Relaxed surfaces of GaAlCo2 (Fm-3m)

Miller indices refer to the conventional cell with roughly a = 5.7 Å. A slab's termination, or an adsorbate's site, needn't be the most stable one. Unless it was free, the lattice is the bulk crystal's, which may come from another functional.

A (110) slab (6 Al, 12 Co and 6 Ga atoms), relaxed in r2SCAN:
24
Lattice="3.9773 0 0 0 5.8193 0 0 0 23.9632" pbc="T T F"
Ga 0 0 6.916
Co 1.989 1.437 7.023
Al 0 2.91 6.958
Co 1.989 4.383 7.023
Al 1.989 0 8.985
Co 0 1.455 9.027
Ga 1.989 2.91 8.973
Co 0 4.364 9.027
Ga 0 0 10.986
Co 1.989 1.456 10.991
Al 0 2.91 10.985
Co 1.989 4.363 10.991
Al 1.989 0 12.978
Co 0 1.454 12.972
Ga 1.989 2.91 12.977
Co 0 4.366 12.972
Co 1.989 1.455 14.936
Co 1.989 4.365 14.936
Ga 0 0 14.99
Al 0 2.91 14.978
Co 0 1.473 16.941
Co 0 4.346 16.941
Al 1.989 0 17.006
Ga 1.989 2.91 17.047

A (110) slab with H added as an adsorbate (12 Al, 24 Co, 12 Ga and 1 H atoms, net moment 0.3 μB), relaxed in r2SCAN with the first 24 atoms held:
49
Lattice="3.9773 5.8193 0 -3.9773 5.8193 0 0 0 23.9632" pbc="T T F"
Ga 0 0 5.666
Al 0 2.91 5.708
Ga 0 5.819 5.666
Al 0 8.729 5.708
Co -1.989 4.383 5.773
Co 1.989 4.383 5.773
Co -1.989 7.256 5.773
Co 1.989 7.256 5.773
Ga -1.989 2.91 7.723
Ga 1.989 2.91 7.723
Al -1.989 5.819 7.735
Al 1.989 5.819 7.735
Co 0 1.455 7.777
Co 0 4.364 7.777
Co 0 7.274 7.777
Co 0 10.183 7.777
Ga 0 0 9.736
Al 0 2.91 9.735
Co -1.989 4.363 9.741
Co 1.989 4.363 9.741
Ga 0 5.819 9.736
Co -1.989 7.275 9.741
Co 1.989 7.275 9.741
Al 0 8.729 9.735
Co 0.002 1.458 11.718
Ga -1.986 2.911 11.729
Co 0.003 4.364 11.725
Al -1.986 5.819 11.724
Al 1.992 5.819 11.724
Co 0.003 7.274 11.725
Ga -1.986 8.728 11.729
Co 0.002 10.181 11.718
Al 0.005 2.903 13.731
Co -1.988 4.37 13.692
Co 1.997 4.368 13.693
Ga -3.972 5.819 13.71
Ga 0.005 5.819 13.734
Co -1.988 7.269 13.692
Co 1.997 7.27 13.693
Al 0.005 8.735 13.731
Co 0.006 1.44 15.715
Co 0.005 4.325 15.694
Al -1.936 5.819 15.721
Al 1.945 5.819 15.722
Co 0.005 7.313 15.694
Co 0.006 10.199 15.715
Ga -1.982 2.909 15.794
Ga -1.982 8.73 15.794
H -3.759 5.819 16.599

A (110) slab with CH3 added as an adsorbate (12 Al, 1 C, 24 Co, 12 Ga and 3 H atoms, net moment 0.1 μB), relaxed in r2SCAN with the first 24 atoms held:
52
Lattice="3.9773 5.8193 0 -3.9773 5.8193 0 0 0 23.9632" pbc="T T F"
Ga 0 0 5.666
Al 0 2.91 5.708
Ga 0 5.819 5.666
Al 0 8.729 5.708
Co -1.989 4.383 5.773
Co 1.989 4.383 5.773
Co -1.989 7.256 5.773
Co 1.989 7.256 5.773
Ga -1.989 2.91 7.723
Ga 1.989 2.91 7.723
Al -1.989 5.819 7.735
Al 1.989 5.819 7.735
Co 0 1.455 7.777
Co 0 4.364 7.777
Co 0 7.274 7.777
Co 0 10.183 7.777
Ga 0 0 9.736
Al 0 2.91 9.735
Co -1.989 4.363 9.741
Co 1.989 4.363 9.741
Ga 0 5.819 9.736
Co -1.989 7.275 9.741
Co 1.989 7.275 9.741
Al 0 8.729 9.735
Co -0.002 1.457 11.728
Ga -1.989 2.919 11.727
Co 0.001 4.364 11.724
Al -1.989 5.819 11.728
Al 1.988 5.819 11.72
Co 0.001 7.274 11.724
Ga -1.989 8.719 11.727
Co -0.002 10.182 11.728
Al -0.001 2.928 13.741
Co -1.991 4.377 13.71
Co 1.992 4.353 13.68
Ga 0.002 5.819 13.722
Ga 3.975 5.819 13.725
Co -1.991 7.261 13.709
Co 1.992 7.285 13.68
Al -0.001 8.711 13.741
Co -0.022 1.496 15.702
Co 0.055 4.417 15.716
Al -2.03 5.819 15.737
Al 2.063 5.819 15.688
Co 0.055 7.221 15.716
Co -0.022 10.143 15.702
Ga -1.984 2.923 15.777
Ga -1.984 8.715 15.777
C -0.662 5.819 17.356
H -0.083 4.932 17.686
H -0.084 6.706 17.687
H -1.561 5.818 17.988
